Computed properties of RaCdTe2 (P4/mmm)

RaCdTe2 was derived from RaTe (Fm-3m; itself a constructed crystal) by replacing 50% of the Ra by Ba in an ordered pattern, then replacing Ba by Cd.

How was it computed?
Structure relaxed by r2SCAN in our DFT code. Relaxed separately: the hybrid HSE06 (our DFT code), PBEsol (our DFT code) and r2SCAN+SOC (our DFT code).

Computing times, on virtual CPUs of a shared AMD EPYC server
Method | k-points | One run
r2SCAN (our DFT code) | 8×8×6 | 70 s on 1 CPU
r2SCAN (VASP) | 8×8×6 | not given
PBEsol (our DFT code) | 8×8×6 | 52 s on 1 CPU
mBEEF (VASP) | 8×8×6 | not given
r2SCAN+SOC (our DFT code) | 8×8×6 | 68 s on 2 CPUs
HSE06 (our DFT code) | 8×8×6 | 44 s on 12 CPUs
One run is the wall time to compute the 4-atom cell from scratch, at fixed geometry with those k-points, plus any analysis of its bands, orbitals and charges, which differs between methods.

The Fermi velocity is from interpolated bands, which at times puts it 10 to 20% too low. HSE06 tends to make a metal's bands too wide and its moments too large, so a GGA is often nearer to measurement. The density of states is a broadened average over interpolated bands, and can be 20% or more from the value at the Fermi level itself.

Where are the atoms?
The crystal is tetragonal (P4/mmm). Its primitive cell in JSON:
{"lattice_angstrom": [[0.0, -3.4185, -3.4185], [0.0, -3.4185, 3.4185], [-6.8245, 0.0, 0.0]], "species": ["Te", "Te", "Cd", "Ra"], "fractional": [[0.0, 0.0, 0.5], [0.5, 0.5, 0.0], [0.0, 0.0, 0.0], [0.5, 0.5, 0.5]]}

What does the calculation predict?
Property | r2SCAN | HSE06 | PBEsol | r2SCAN+SOC
Formation energy (eV/atom) | −0.925 | −0.887 | −0.687 | −0.931
Volume per atom (Å³) | 39.88 | 39.49 | 38.04 | 39.80
Bulk modulus (GPa) | 32 | 32 | 33 | n/a
Density of states at E_F (states/eV per atom) | 0.58 | 0.43 | 0.65 | 0.32
Shear modulus (GPa) | 14 | 14 | 12 | n/a
Debye temperature from elasticity (K) | 144 | 149 | 135 | n/a
Highest phonon at Γ (cm⁻¹) | n/a | 137 | 140 | n/a
Mean Fermi velocity (10⁵ m/s) | 2.2 | 2.5 | 2.5 | 2.7

It has no band gap in r2SCAN, and the states at the Fermi level are mainly Te p. It has none in HSE06 either.

What is known of its stability?
At 0 K, PBEsol finds it unstable, with imaginary vibration at the zone centre (down to 76i cm⁻¹).